Relaxed structures from a DFT study of interstitial H in amorphous In-Zn oxide (In:Zn = 1:1)

They can include metastable forms and reference structures, such as a clean host or a free molecule. Learned potentials proposed many of the starting structures, and made any amorphous part.

A periodic cell (HIn36O90Zn36, charge +1), relaxed in r2SCAN:
163
Lattice="12.7732 0 0 0 12.7732 0 0 0 12.7732" pbc="T T T"
O 10.892 9.459 0.054
O 2.037 0.318 0.291
O 8.933 5.252 0.306
Zn 9.875 6.951 0.347
O 5.102 8.761 0.26
Zn 1.839 9.426 0.431
Zn 3.52 11.855 0.409
O 7.231 0.907 0.464
O 4.198 3.017 0.478
Zn 6.668 11.828 0.549
O 0.905 7.782 0.584
In 0.212 12.008 0.621
Zn 0.027 2.438 1.029
O 11.932 4.134 0.953
O 6.14 5.687 1.113
O 3.126 5.802 1.102
O 8.259 8.004 1.064
In 9.224 9.917 1.134
Zn 5.756 1.919 1.165
Zn 9.124 1.052 1.258
Zn 12.054 8.641 1.423
O 3.099 10.331 1.544
O 4.502 0.437 1.734
O 9.222 11.977 1.713
O 12.204 0.758 1.758
O 1.682 3.228 1.831
O 0.366 10.301 1.778
O 9.224 2.917 1.904
Zn 7.746 4.409 1.88
Zn 4.726 4.597 1.877
O 11.025 7.052 1.917
In 2.68 1.391 2.074
Zn 1.954 6.981 2.084
Zn 6.97 7.053 2.288
In 4.92 9.559 2.25
Zn 11.975 5.362 2.413
O 6.472 11.103 2.451
O 6.186 3.216 2.583
O 5.441 7.84 3.197
O 0.856 5.875 3.3
O 9.399 9.493 3.332
Zn 5.077 12.283 3.321
O 8.113 5.885 3.418
In 1.916 10.474 3.36
In 8.413 11.407 3.51
O 1.765 12.751 3.496
O 2.219 8.296 3.555
O 4 4.896 3.727
In 9.922 7.082 3.725
In 12.394 0.153 3.826
In 10.053 3.103 3.809
In 2.001 4.171 3.754
O 4.002 10.726 3.886
O 3.037 2.283 4.03
O 10.856 4.995 4.075
In 5.044 2.866 4.25
O 10.52 12.073 4.323
O 11.73 2.028 4.447
O 11.686 8.156 4.356
In 4.144 6.941 4.564
In 11.011 10.05 4.75
O 0.223 10.918 4.682
O 4.997 0.676 4.845
In 0.749 7.403 4.932
O 8.725 2.089 5.018
In 2.677 0.703 5.447
Zn 7.71 5.806 5.402
O 8.038 11.905 5.425
Zn 9.619 0.466 5.643
O 1.242 3.847 5.629
Zn 4.274 10.494 5.73
O 5.84 6.332 5.752
O 9.442 6.707 5.797
O 2.51 6.593 5.871
Zn 6.308 12.631 5.99
Zn 10.867 5.345 6.115
O 4.265 8.602 6.131
Zn 7.485 2.845 6.248
O 5.42 3.249 6.186
In 12.515 2.633 6.324
O 2.758 11.592 6.446
O 0.734 0.815 6.479
Zn 0.865 10.913 6.525
O 12.519 6.294 6.637
O 10.018 9.831 6.644
O 5.944 10.779 6.587
H 4.086 2.5 6.673
O 0.916 8.904 6.695
Zn 5.928 7.98 6.84
Zn 8.014 10.364 6.767
O 7.631 4.61 7.004
O 10.893 3.651 7.09
O 3.535 1.836 7.194
In 1.545 5.205 7.176
O 6.938 1.206 7.281
Zn 9.486 7.962 7.258
In 5.402 4.994 7.38
O 10.215 0.171 7.461
In 2.801 8.366 7.538
O 7.6 8.44 7.605
Zn 10.74 11.095 7.991
O 3.376 4.674 8.146
In 12.576 7.832 8.131
O 12.702 11.23 8.207
Zn 0.23 0.464 8.382
O 0.824 3.482 8.402
Zn 3.058 11.841 8.365
In 8.467 0.514 8.507
In 5.308 1.705 8.506
O 5.165 6.865 8.547
Zn 5.819 10.746 8.491
O 7.77 11.3 8.505
Zn 2.641 2.888 8.69
O 1.72 6.896 8.66
Zn 10.5 2.938 8.828
O 10.644 7.531 8.784
Zn 7.785 4.156 8.937
O 4.812 12.405 8.863
O 2.942 9.911 9.008
O 5.827 3.703 9.078
O 8.698 2.475 9.354
In 7.048 7.587 9.537
O 11.817 1.558 9.555
O 1.773 12.722 9.575
In 3.442 6.106 9.737
O 8.273 5.766 9.866
O 10.372 10.788 9.911
O 5.955 9.55 9.98
Zn 10.183 5.999 10.084
O 0.083 8.765 10.141
In 0.982 10.735 10.072
O 3.517 2.122 10.224
In 0.073 3.553 10.36
In 8.227 10.643 10.423
O 6.135 1.377 10.479
O 10.858 4.161 10.513
O 8.743 12.758 10.583
O 8.605 8.584 10.67
Zn 5.097 12.629 10.747
In 10.826 0.15 10.814
In 10.74 8.876 10.753
In 4.126 9.542 11.044
O 1.272 5.198 11.086
Zn 2.075 1.064 11.171
In 5.121 3.233 11.177
O 3.134 7.63 11.205
In 7.985 1.795 11.393
O 4.046 4.993 11.372
O 6.336 6.963 11.412
In 0.676 7.127 11.393
O 12.474 11.901 11.448
O 11.187 6.916 11.545
O 2.308 10.486 11.693
Zn 7.445 5.437 11.814
O 1.009 2.574 11.936
O 7.038 3.555 11.98
O 5.024 11.42 12.099
O 10.024 1.675 12.26
Zn 7.041 8.576 12.366
O 7.742 10.469 12.463
In 4.614 6.715 12.64
In 10.244 3.736 12.669
In 2.391 4.156 12.677

A periodic cell (HIn36O90Zn36, charge +1), relaxed in HSE06:
163
Lattice="12.7732 0 0 0 12.7732 0 0 0 12.7732" pbc="T T T"
O 10.855 9.421 0.056
O 2.043 0.327 0.289
O 8.95 5.25 0.31
O 5.088 8.751 0.284
O 7.205 0.917 0.445
O 4.234 3.055 0.415
Zn 9.862 6.97 0.368
Zn 1.836 9.441 0.438
Zn 3.527 11.866 0.432
O 0.904 7.793 0.573
Zn 6.679 11.822 0.563
In 0.235 12.022 0.601
Zn 0.061 2.451 1.009
O 11.908 4.108 0.97
O 6.15 5.691 1.113
O 3.139 5.81 1.078
O 8.241 8.029 1.069
In 9.212 9.926 1.132
Zn 5.725 1.922 1.156
Zn 9.075 1.066 1.257
Zn 12.051 8.644 1.41
O 3.092 10.343 1.555
O 9.156 11.98 1.717
O 4.463 0.468 1.761
O 12.255 0.759 1.752
O 1.72 3.22 1.826
O 0.358 10.325 1.756
O 9.211 2.917 1.933
Zn 7.75 4.417 1.903
Zn 4.734 4.602 1.864
O 11.021 7.053 1.935
In 2.627 1.358 2.118
Zn 1.946 6.97 2.072
Zn 6.958 7.064 2.294
In 4.894 9.546 2.263
Zn 11.964 5.354 2.414
O 6.439 11.088 2.456
O 6.164 3.207 2.585
O 5.405 7.832 3.208
O 0.855 5.858 3.284
O 9.393 9.511 3.321
Zn 5.036 12.264 3.322
O 8.114 5.909 3.427
In 1.89 10.47 3.356
O 2.138 8.321 3.524
In 8.385 11.385 3.508
O 1.746 12.739 3.526
O 3.991 4.883 3.716
In 9.934 7.051 3.743
In 12.374 0.135 3.803
In 10.064 3.078 3.817
In 2.006 4.173 3.751
O 3.973 10.702 3.895
O 3.014 2.272 4.051
O 10.846 4.97 4.079
In 5.018 2.841 4.231
O 10.511 12.064 4.305
O 11.739 2.004 4.446
O 11.661 8.152 4.381
In 4.165 6.904 4.587
In 10.989 10.047 4.745
O 0.197 10.917 4.679
O 4.982 0.662 4.844
In 0.735 7.402 4.91
O 8.742 2.089 5.03
Zn 7.72 5.81 5.418
O 8.02 11.892 5.409
In 2.679 0.703 5.473
Zn 9.607 0.442 5.635
O 1.236 3.865 5.618
Zn 4.271 10.476 5.735
O 5.844 6.324 5.765
O 2.492 6.591 5.81
O 9.456 6.696 5.808
Zn 6.298 12.627 5.998
O 5.434 3.251 6.14
Zn 10.886 5.336 6.124
Zn 7.476 2.825 6.248
O 4.25 8.584 6.167
In 12.532 2.637 6.301
O 0.768 0.855 6.52
Zn 0.854 10.915 6.521
O 2.751 11.593 6.454
O 12.539 6.294 6.635
O 10.014 9.841 6.638
O 5.932 10.779 6.6
H 4.154 2.489 6.664
O 0.889 8.902 6.695
Zn 8.003 10.367 6.781
Zn 5.914 7.954 6.881
O 7.632 4.592 7.004
O 10.935 3.641 7.096
O 3.583 1.848 7.19
In 1.567 5.22 7.153
O 6.925 1.194 7.297
Zn 9.488 7.973 7.256
In 5.428 4.965 7.371
O 10.19 0.163 7.46
In 2.762 8.416 7.532
O 7.6 8.441 7.614
Zn 10.745 11.1 7.994
O 3.401 4.716 8.113
In 12.588 7.811 8.131
O 12.709 11.237 8.213
Zn 0.252 0.466 8.404
O 0.86 3.525 8.424
Zn 3.051 11.841 8.378
In 8.463 0.515 8.508
In 5.306 1.675 8.532
Zn 5.824 10.742 8.507
O 7.766 11.305 8.527
O 5.238 6.824 8.559
O 1.753 6.908 8.63
Zn 2.682 2.931 8.665
Zn 10.522 2.922 8.832
O 10.664 7.525 8.774
Zn 7.785 4.15 8.945
O 4.806 12.39 8.887
O 2.909 9.919 9.006
O 5.827 3.673 9.054
O 8.713 2.467 9.342
O 11.83 1.556 9.57
In 7.067 7.589 9.551
O 1.773 12.71 9.603
In 3.489 6.148 9.702
O 8.281 5.768 9.863
O 10.381 10.778 9.913
O 5.928 9.534 9.988
Zn 10.188 5.995 10.081
O 0.084 8.749 10.143
In 0.976 10.728 10.077
O 3.539 2.134 10.199
In 0.096 3.586 10.359
In 8.262 10.651 10.423
O 6.142 1.369 10.483
O 10.883 4.16 10.518
O 8.771 12.767 10.576
O 8.616 8.599 10.651
In 10.74 8.871 10.746
In 10.834 0.171 10.819
Zn 5.121 12.617 10.762
In 5.134 3.255 11.149
O 1.249 5.218 11.129
In 4.123 9.545 11.059
Zn 2.098 1.091 11.162
O 3.186 7.635 11.181
O 4.045 5.008 11.326
In 7.984 1.792 11.38
O 6.357 6.976 11.424
In 0.629 7.121 11.412
O 11.177 6.924 11.544
O 12.445 11.883 11.456
O 2.302 10.474 11.685
Zn 7.464 5.446 11.819
O 1.036 2.601 11.919
O 7.057 3.564 11.912
O 5.019 11.419 12.119
O 10.004 1.69 12.263
Zn 7.023 8.601 12.372
O 7.752 10.48 12.446
In 4.626 6.712 12.618
In 10.242 3.736 12.667
In 2.424 4.165 12.659

A periodic cell (HIn36O90Zn36, charge -1), relaxed in r2SCAN:
163
Lattice="12.7732 0 0 0 12.7732 0 0 0 12.7732" pbc="T T T"
In 10.452 3.732 0.045
O 11.018 9.678 0.047
O 8.982 5.172 0.22
O 1.987 0.197 0.336
O 5.271 8.828 0.262
O 7.14 0.912 0.407
Zn 3.415 11.651 0.373
Zn 6.561 11.82 0.439
O 4.195 3.029 0.461
Zn 9.729 6.919 0.488
O 12.177 4.879 0.572
In 0.169 11.778 0.6
O 0.875 7.74 0.65
Zn 12.756 2.365 1.079
O 3.15 5.825 1.113
O 8.257 8.07 1.089
In 9.279 9.97 1.099
Zn 9.018 1.059 1.202
Zn 5.609 1.811 1.185
O 6.151 5.649 1.183
Zn 7.494 4.113 1.379
O 3.004 10.034 1.436
Zn 12.09 8.738 1.479
O 4.406 0.326 1.707
O 9.266 12.024 1.694
O 12.34 0.589 1.774
O 9.038 2.915 1.839
H 11.398 2.991 1.751
O 1.634 3.171 1.847
Zn 4.687 4.58 1.931
O 11.011 7.178 1.936
In 2.583 1.269 2.113
O 0.188 10.351 2.054
Zn 1.992 6.991 2.155
In 4.937 9.555 2.218
Zn 6.99 7.019 2.339
Zn 11.995 5.475 2.43
O 6.49 11.135 2.41
O 6.048 3.122 2.588
O 5.385 7.797 3.143
O 9.465 9.532 3.314
In 1.915 10.393 3.316
Zn 5.088 12.284 3.311
O 0.883 5.872 3.355
In 8.452 11.426 3.475
O 8.147 6.169 3.587
O 1.815 12.684 3.583
In 10.094 3.102 3.655
O 2.253 8.245 3.656
In 12.44 0.078 3.828
In 1.982 4.137 3.772
O 3.981 4.871 3.779
In 9.955 7.176 3.797
O 4.006 10.702 3.807
O 3.018 2.259 4.029
O 10.878 5 4.018
O 10.548 12.06 4.324
O 11.704 1.973 4.424
In 5.006 2.858 4.356
O 11.741 8.143 4.443
In 4.137 6.947 4.573
O 5.028 0.669 4.839
In 11.071 10.059 4.757
O 0.267 10.876 4.753
O 8.784 2.124 4.926
In 0.801 7.384 5.052
O 8.088 11.922 5.387
In 2.682 0.757 5.525
Zn 7.753 5.909 5.475
Zn 9.674 0.516 5.598
O 1.221 3.825 5.648
Zn 4.273 10.523 5.686
O 5.823 6.339 5.798
O 2.582 6.516 5.935
O 9.551 6.722 5.888
Zn 6.374 12.638 5.944
Zn 7.575 2.921 6.145
Zn 10.928 5.356 6.125
O 4.282 8.63 6.077
In 12.473 2.603 6.286
O 5.503 3.236 6.277
O 2.791 11.586 6.428
O 0.687 0.801 6.461
O 5.977 10.78 6.528
O 10.037 9.858 6.645
Zn 0.949 10.853 6.559
O 12.582 6.268 6.728
Zn 8.05 10.381 6.73
Zn 5.94 8.033 6.811
O 1.019 8.86 6.772
O 7.688 4.647 6.963
O 10.912 3.666 7.1
O 7.08 1.238 7.179
In 1.595 5.139 7.232
Zn 9.556 8.002 7.304
O 10.264 0.23 7.426
O 3.417 1.495 7.415
In 5.306 5.046 7.414
In 2.941 8.346 7.605
O 7.626 8.436 7.574
Zn 10.762 11.141 7.971
In 5.36 1.828 8.198
O 12.715 11.246 8.175
O 3.363 4.609 8.301
In 12.676 7.824 8.261
Zn 3.107 12.233 8.258
Zn 0.2 0.467 8.363
O 0.871 3.402 8.416
Zn 5.856 10.879 8.444
O 7.835 11.354 8.437
In 8.524 0.571 8.494
O 5.045 6.974 8.561
Zn 2.687 2.726 8.716
O 1.796 6.895 8.658
Zn 7.804 4.166 8.833
O 10.691 7.54 8.816
O 4.907 12.488 8.843
Zn 10.539 3.011 8.862
O 3.052 9.966 8.983
O 5.85 3.78 9.055
O 8.737 2.541 9.364
In 7.034 7.643 9.509
O 11.807 1.576 9.569
O 1.747 12.743 9.575
O 8.274 5.792 9.763
In 3.268 6.139 9.907
O 6.088 9.631 9.915
O 10.37 10.885 9.902
Zn 10.173 6.029 10.014
In 1.045 10.716 9.998
O 0.058 8.841 10.139
O 6.144 1.523 10.346
In 0.133 3.467 10.341
O 3.445 2.034 10.448
In 8.212 10.696 10.378
O 10.979 4.261 10.518
O 8.731 0.041 10.57
O 8.639 8.647 10.634
Zn 4.771 0.248 10.707
In 10.826 0.168 10.846
In 10.8 8.984 10.76
In 4.232 9.717 10.874
In 5.118 3.271 11.123
O 1.35 5.178 11.077
Zn 1.906 0.957 11.276
O 3.356 7.792 11.344
In 7.953 1.843 11.366
O 4.093 5.041 11.425
O 6.447 6.956 11.414
O 12.553 12.005 11.407
Zn 7.591 5.422 11.627
O 10.884 7.012 11.607
O 2.337 10.49 11.65
O 4.945 11.597 11.941
O 0.903 2.546 12.035
O 7.016 3.602 12.078
In 0.022 6.418 12.073
O 9.998 1.735 12.24
Zn 7.136 8.615 12.324
O 7.784 10.536 12.439
In 2.416 4.105 12.725
In 4.744 6.75 12.683
Zn 2.208 8.906 12.724

A periodic cell (HIn36O90Zn36, charge -1), relaxed in HSE06:
163
Lattice="12.7732 0 0 0 12.7732 0 0 0 12.7732" pbc="T T T"
In 10.432 3.719 0.046
O 10.977 9.63 0.042
O 8.997 5.171 0.229
O 2.011 0.204 0.313
O 5.279 8.78 0.334
O 7.113 0.912 0.394
O 4.23 3.066 0.394
Zn 3.417 11.639 0.373
Zn 6.562 11.806 0.447
Zn 9.74 6.927 0.498
O 12.152 4.848 0.598
O 0.886 7.734 0.634
In 0.214 11.818 0.597
Zn 0.014 2.416 1.065
O 3.166 5.832 1.093
O 8.264 8.08 1.093
In 9.27 9.972 1.095
Zn 8.976 1.061 1.198
Zn 5.572 1.812 1.173
O 6.159 5.651 1.19
Zn 7.486 4.106 1.372
Zn 12.098 8.745 1.444
O 3.006 10.03 1.436
O 4.363 0.349 1.723
H 11.353 2.933 1.697
O 9.223 12.018 1.698
O 12.446 0.618 1.793
O 1.681 3.172 1.842
O 9.02 2.907 1.866
Zn 4.691 4.593 1.936
O 11.018 7.18 1.953
O 0.197 10.37 2.014
In 2.525 1.238 2.142
Zn 1.987 6.979 2.152
In 4.916 9.532 2.248
Zn 6.979 7.035 2.346
Zn 11.98 5.472 2.45
O 6.461 11.122 2.415
O 6.01 3.111 2.588
O 5.369 7.795 3.192
O 0.883 5.859 3.35
O 9.459 9.547 3.309
In 1.894 10.383 3.304
Zn 5.044 12.268 3.303
In 8.424 11.404 3.467
O 8.144 6.216 3.608
O 2.204 8.258 3.645
O 1.809 12.663 3.611
In 10.088 3.085 3.663
In 12.432 0.072 3.824
In 1.985 4.135 3.773
O 3.967 4.866 3.782
In 9.958 7.168 3.807
O 3.979 10.68 3.814
O 10.859 4.977 4.022
O 2.989 2.245 4.05
In 4.976 2.83 4.345
O 10.546 12.063 4.311
O 11.722 1.977 4.399
O 11.715 8.146 4.464
In 4.14 6.929 4.604
O 0.238 10.874 4.737
O 5.015 0.653 4.833
In 11.047 10.064 4.755
O 8.799 2.123 4.941
In 0.778 7.386 5.035
O 8.075 11.904 5.366
In 2.684 0.75 5.544
Zn 7.755 5.928 5.492
Zn 9.654 0.488 5.596
O 1.218 3.853 5.644
Zn 4.27 10.515 5.691
O 5.812 6.331 5.814
O 2.548 6.539 5.902
O 9.563 6.715 5.899
Zn 6.369 12.635 5.941
Zn 7.564 2.903 6.146
Zn 10.937 5.354 6.143
O 4.266 8.622 6.125
In 12.483 2.618 6.247
O 5.518 3.218 6.238
O 2.777 11.584 6.436
O 0.701 0.839 6.475
O 5.968 10.786 6.534
Zn 0.917 10.88 6.545
O 10.033 9.866 6.641
O 12.598 6.273 6.739
Zn 8.037 10.374 6.738
O 0.959 8.874 6.763
Zn 5.91 7.993 6.879
O 7.675 4.636 6.964
O 10.947 3.657 7.106
O 7.069 1.221 7.193
In 1.61 5.16 7.223
Zn 9.557 8.008 7.306
O 10.236 0.227 7.43
O 3.436 1.499 7.416
In 5.349 5.005 7.395
In 2.857 8.424 7.572
O 7.624 8.431 7.583
Zn 10.76 11.148 7.978
In 5.362 1.8 8.215
O 12.712 11.281 8.176
O 3.392 4.646 8.253
In 12.677 7.81 8.27
Zn 3.102 12.226 8.272
Zn 0.216 0.491 8.374
O 0.9 3.446 8.442
In 8.515 0.566 8.5
Zn 5.872 10.88 8.451
O 7.838 11.351 8.452
O 5.151 6.91 8.592
Zn 2.712 2.764 8.695
O 1.838 6.927 8.65
Zn 7.81 4.16 8.838
O 10.704 7.521 8.81
Zn 10.56 2.988 8.866
O 4.902 12.478 8.856
O 5.852 3.744 9.037
O 3.029 9.993 8.969
O 8.747 2.53 9.355
In 7.068 7.638 9.528
O 11.82 1.575 9.589
O 1.747 12.746 9.597
O 8.289 5.78 9.773
In 3.373 6.19 9.841
O 6.075 9.618 9.918
O 10.37 10.881 9.909
Zn 10.188 6.021 10.022
In 1.013 10.745 10.01
O 0.04 8.88 10.096
O 6.155 1.521 10.347
In 0.152 3.5 10.348
O 3.476 2.053 10.421
In 8.234 10.691 10.379
O 10.995 4.249 10.525
O 8.741 0.041 10.566
O 8.657 8.653 10.618
Zn 4.803 0.24 10.715
In 10.822 0.176 10.842
In 10.805 8.976 10.757
In 4.208 9.739 10.825
In 5.134 3.286 11.105
O 1.342 5.186 11.112
Zn 1.952 1.002 11.267
O 3.408 7.812 11.314
In 7.951 1.836 11.358
O 4.108 5.065 11.375
O 6.473 6.966 11.429
O 12.506 11.977 11.432
Zn 7.609 5.426 11.636
O 10.911 7.007 11.608
O 2.33 10.48 11.632
O 4.939 11.579 11.942
O 0.936 2.571 12.021
O 7.031 3.599 12.056
In 0.012 6.378 12.121
O 9.974 1.735 12.239
Zn 7.118 8.626 12.347
O 7.786 10.534 12.427
In 2.454 4.121 12.698
In 4.761 6.743 12.667
Zn 2.234 8.893 12.707

A periodic cell (In36O90Zn36), relaxed in r2SCAN:
162
Lattice="12.7732 0 0 0 12.7732 0 0 0 12.7732" pbc="T T T"
O 10.982 9.605 0.046
O 8.915 5.228 0.272
O 5.252 8.875 0.26
O 1.97 0.234 0.357
Zn 3.353 11.633 0.352
Zn 6.543 11.849 0.439
O 7.22 0.922 0.461
O 4.258 3.067 0.48
Zn 9.682 6.978 0.504
O 0.845 7.713 0.679
In 0.099 11.963 0.651
O 12.028 4.45 0.815
Zn 0.046 2.512 1.012
O 3.167 5.864 1.12
O 8.23 8.111 1.114
In 9.264 9.998 1.08
Zn 9.153 1.055 1.207
Zn 5.678 1.842 1.188
O 6.16 5.691 1.165
Zn 7.548 4.152 1.43
O 2.941 10.02 1.416
Zn 12.094 8.777 1.485
O 4.445 0.369 1.686
O 12.178 0.853 1.728
O 9.323 12.018 1.706
O 9.283 2.938 1.817
O 1.695 3.238 1.831
Zn 4.726 4.612 1.925
O 11.062 7.11 1.895
O 0.106 10.468 2.036
In 2.643 1.334 2.088
Zn 2.023 7.036 2.175
In 4.889 9.588 2.21
Zn 6.973 7.049 2.355
O 6.491 11.148 2.408
O 6.162 3.16 2.587
Zn 11.97 5.447 2.569
O 5.365 7.834 3.135
O 9.483 9.547 3.313
In 1.87 10.447 3.282
Zn 5.103 12.316 3.294
O 0.9 5.882 3.351
In 8.438 11.433 3.461
O 1.76 12.765 3.509
O 8.162 6.192 3.578
O 2.22 8.305 3.653
In 12.422 0.196 3.812
In 10.048 3.148 3.76
In 2.039 4.173 3.775
O 4.041 4.888 3.774
In 9.951 7.241 3.782
O 3.97 10.76 3.777
O 3.067 2.287 4.013
O 10.842 5.029 4.105
In 5.061 2.877 4.338
O 10.561 12.137 4.317
O 11.781 2.13 4.354
O 11.757 8.193 4.37
In 4.166 6.97 4.586
In 11.088 10.117 4.736
O 0.269 10.945 4.734
O 5.058 0.698 4.822
O 8.757 2.105 4.953
In 0.795 7.426 5.045
O 8.09 11.908 5.38
In 2.685 0.805 5.514
Zn 7.781 5.951 5.486
Zn 9.636 0.487 5.636
Zn 4.276 10.553 5.65
O 1.3 3.858 5.659
O 5.855 6.376 5.801
O 2.582 6.563 5.905
O 9.563 6.787 5.886
Zn 6.375 12.644 5.941
O 4.293 8.66 6.08
Zn 7.573 2.935 6.182
Zn 10.919 5.415 6.176
In 12.509 2.687 6.265
O 5.525 3.251 6.269
O 0.677 0.857 6.417
O 2.788 11.625 6.395
O 5.966 10.797 6.526
Zn 0.936 10.904 6.539
O 10.063 9.889 6.63
O 12.601 6.301 6.735
Zn 8.053 10.381 6.73
Zn 5.947 8.066 6.833
O 0.982 8.903 6.762
O 7.714 4.672 6.977
O 10.922 3.695 7.101
O 7.073 1.241 7.183
In 1.64 5.192 7.233
Zn 9.584 8.047 7.319
O 3.411 1.523 7.412
In 5.364 5.054 7.403
O 10.251 0.252 7.453
In 2.903 8.443 7.569
O 7.649 8.46 7.582
Zn 10.777 11.156 7.973
In 5.353 1.832 8.201
O 12.725 11.311 8.162
Zn 3.116 12.22 8.246
Zn 0.232 0.517 8.33
O 3.409 4.649 8.289
In 12.698 7.832 8.287
O 0.895 3.467 8.424
Zn 5.858 10.893 8.447
O 7.838 11.349 8.436
In 8.497 0.569 8.507
O 5.136 6.966 8.57
Zn 2.708 2.771 8.714
O 1.853 6.94 8.654
Zn 10.54 2.969 8.827
O 10.704 7.529 8.837
O 4.909 12.508 8.844
Zn 7.827 4.171 8.856
O 3.073 10.029 8.962
O 5.874 3.776 9.055
O 8.749 2.537 9.379
In 7.074 7.654 9.519
O 1.761 0.003 9.569
O 11.832 1.601 9.553
O 8.274 5.789 9.807
In 3.409 6.226 9.843
O 6.107 9.647 9.922
O 10.388 10.87 9.9
Zn 10.173 6.031 10.024
In 1.034 10.77 9.999
O 0.056 8.912 10.102
In 0.137 3.489 10.337
O 6.15 1.52 10.363
O 3.473 2.066 10.446
In 8.233 10.683 10.373
O 8.742 0.026 10.568
O 10.957 4.252 10.558
Zn 4.745 0.271 10.707
O 8.669 8.636 10.664
In 10.839 0.157 10.786
In 10.828 8.95 10.772
In 4.249 9.751 10.88
In 5.155 3.294 11.115
O 1.239 5.18 11.228
Zn 1.927 0.976 11.264
O 3.374 7.822 11.318
In 7.945 1.798 11.382
O 4.087 5.061 11.396
O 6.421 6.997 11.416
O 12.547 12.03 11.434
O 2.342 10.492 11.629
Zn 7.526 5.452 11.663
O 10.895 6.936 11.663
O 0.965 2.559 11.993
O 4.923 11.633 11.958
O 7.059 3.593 12.094
O 10.025 1.712 12.214
Zn 7.112 8.649 12.337
In 12.671 6.217 12.37
O 7.769 10.562 12.431
Zn 2.135 8.881 12.648
In 10.267 3.742 12.651
In 2.494 4.131 12.688
In 4.728 6.796 12.696

A periodic cell (HIn36O90Zn36, charge +1), relaxed in r2SCAN:
163
Lattice="12.7732 0 0 0 12.7732 0 0 0 12.7732" pbc="T T T"
O 11.073 9.793 0.074
O 8.914 5.217 0.197
O 5.143 8.806 0.196
O 7.119 0.902 0.386
Zn 9.826 6.896 0.399
Zn 6.551 11.822 0.422
Zn 3.492 11.894 0.389
O 1.876 0.19 0.47
O 4.202 3.079 0.468
O 1.002 7.811 0.542
Zn 1.869 9.502 0.476
In 12.733 11.839 0.664
O 8.291 8.035 1.031
O 6.132 5.668 1.121
O 3.165 5.82 1.096
In 9.265 9.937 1.089
Zn 9.006 1.01 1.194
Zn 5.635 1.866 1.176
Zn 12.758 2.351 1.151
Zn 12.097 8.607 1.334
Zn 7.493 4.145 1.4
O 11.607 3.865 1.46
O 3.166 10.359 1.553
O 9.268 11.982 1.685
O 4.418 0.424 1.759
O 12.128 0.649 1.808
O 9.007 2.865 1.79
O 0.427 10.225 1.849
O 1.656 3.205 1.881
Zn 4.689 4.62 1.945
O 11.067 7.075 1.904
Zn 2 7.014 2.085
In 2.582 1.319 2.18
In 4.98 9.571 2.233
Zn 7.009 6.997 2.3
O 6.477 11.156 2.399
Zn 12.01 5.427 2.496
O 6.067 3.17 2.582
O 5.407 7.8 3.108
O 0.911 5.904 3.317
O 9.465 9.52 3.301
Zn 5.064 12.294 3.338
In 1.982 10.486 3.4
In 10.16 3.165 3.507
O 8.201 6.114 3.494
In 8.439 11.412 3.464
O 2.29 8.279 3.603
O 1.796 12.735 3.628
In 1.996 4.17 3.799
O 3.986 4.92 3.803
In 9.986 7.163 3.756
In 12.444 0.138 3.882
O 4.066 10.7 3.903
O 3.024 2.3 4.087
O 10.872 5.026 4.133
O 11.835 2.107 4.248
In 5.026 2.858 4.333
O 10.569 12.075 4.335
O 11.755 8.166 4.391
In 4.126 6.999 4.567
O 0.263 10.873 4.713
In 11.051 10.059 4.753
O 5.003 0.675 4.886
O 8.961 2.161 4.921
In 0.796 7.401 4.988
Zn 7.825 5.934 5.389
O 8.085 11.915 5.378
Zn 9.655 0.487 5.607
In 2.706 0.846 5.625
O 1.2 3.851 5.665
O 5.923 6.453 5.688
Zn 4.285 10.559 5.768
O 9.556 6.787 5.862
O 2.526 6.6 5.965
Zn 6.369 12.631 5.959
Zn 7.712 2.919 6.106
Zn 10.873 5.36 6.143
O 4.264 8.65 6.131
In 12.402 2.642 6.171
O 5.701 3.245 6.179
O 0.634 0.844 6.435
O 2.75 11.634 6.437
Zn 0.904 10.884 6.539
O 10.047 9.857 6.646
O 5.994 10.776 6.589
O 12.559 6.281 6.723
Zn 8.054 10.384 6.74
Zn 5.981 8.119 6.763
O 0.957 8.885 6.769
O 7.805 4.678 6.955
O 7.125 1.234 7.161
O 10.991 3.711 7.188
In 5.619 5.068 7.237
In 1.523 5.129 7.253
Zn 9.55 8.005 7.318
O 10.305 0.186 7.438
O 3.451 1.914 7.372
In 2.844 8.331 7.568
O 7.646 8.472 7.589
H 3.515 3.702 7.761
O 3.538 4.686 7.856
Zn 10.726 11.076 8.019
In 5.401 1.865 8.163
In 12.615 7.812 8.187
O 12.7 11.206 8.204
Zn 12.765 0.443 8.273
Zn 3.1 11.868 8.335
In 8.544 0.557 8.487
O 5.234 6.903 8.465
Zn 5.878 10.908 8.518
O 7.862 11.33 8.47
O 1.073 3.472 8.626
O 4.835 12.524 8.743
O 1.833 6.804 8.775
Zn 2.344 2.001 8.94
Zn 10.537 3.001 8.903
Zn 7.83 4.184 8.879
O 10.686 7.597 8.857
O 5.832 3.835 9.021
O 2.95 9.95 8.998
O 8.723 2.525 9.361
O 1.723 0.083 9.451
In 7.088 7.662 9.504
O 11.795 1.584 9.56
In 3.696 6.082 9.647
O 8.309 5.81 9.8
O 6.003 9.605 9.94
In 1.014 10.772 10.026
O 10.434 10.838 9.971
Zn 10.2 6.068 10.184
O 0.16 8.771 10.157
O 6.114 1.506 10.279
In 0.102 3.624 10.435
In 8.234 10.686 10.416
O 8.741 0.012 10.557
O 3.405 1.851 10.625
O 10.878 4.206 10.598
Zn 4.694 0.241 10.651
O 8.627 8.638 10.677
In 10.831 0.189 10.838
In 10.799 8.919 10.816
In 4.192 9.647 11.038
In 5.078 3.2 11.146
O 3.264 7.638 11.124
In 7.909 1.795 11.34
O 4.012 4.966 11.308
In 1.09 7.236 11.3
Zn 1.707 0.894 11.399
O 1.153 5.205 11.374
O 6.342 6.949 11.354
O 12.641 12.136 11.412
Zn 7.497 5.426 11.632
O 11.08 7.022 11.647
O 2.301 10.475 11.659
O 4.934 11.616 11.921
O 6.999 3.57 12.049
O 0.837 2.562 12.07
O 9.973 1.659 12.237
Zn 7.083 8.573 12.33
O 7.738 10.497 12.454
In 4.658 6.715 12.636
In 10.251 3.691 12.7
In 2.386 4.106 12.74
